Relaxed surfaces of O11Mg8Ti8Hg4 (P-3m1)

Miller indices refer to the conventional cell with roughly a = 3.0 Å, c = 49.2 Å. A slab's termination, or an adsorbate's site, needn't be the most stable one. Unless it was free, the lattice is the bulk crystal's, which may come from another functional.

A (0001) slab (4 Hg, 8 Mg, 11 O and 8 Ti atoms), relaxed in r2SCAN with the first 27 atoms held:
31
Lattice="2.9865 0 0 -1.4932 2.5863 0 0 0 61.1872" pbc="T T F"
Ti 1.493 0.862 12.564
Ti 0 0 14.773
O 0 1.724 16.077
Ti 1.493 0.862 17.36
Ti 0 0 19.547
O 0 1.724 20.922
Mg 1.493 0.862 22.109
O 0 0 23.322
Mg 0 1.724 24.534
O 1.493 0.862 25.746
Mg 0 0 26.958
O 0 1.724 28.17
Mg 1.493 0.862 29.382
O 0 0 30.594
Mg 0 1.724 31.806
O 1.493 0.862 33.017
Mg 0 0 34.229
O 0 1.724 35.441
Mg 1.493 0.862 36.653
O 0 0 37.865
Mg 0 1.724 39.078
O 1.493 0.862 40.266
Ti 0 0 41.64
Ti 0 1.724 43.827
O 1.493 0.862 45.11
Ti 0 0 46.415
Ti 0 1.724 48.623
Hg 1.493 0.862 7.198
Hg 0 0 10.098
Hg 0 0 51.089
Hg 0 1.724 53.989
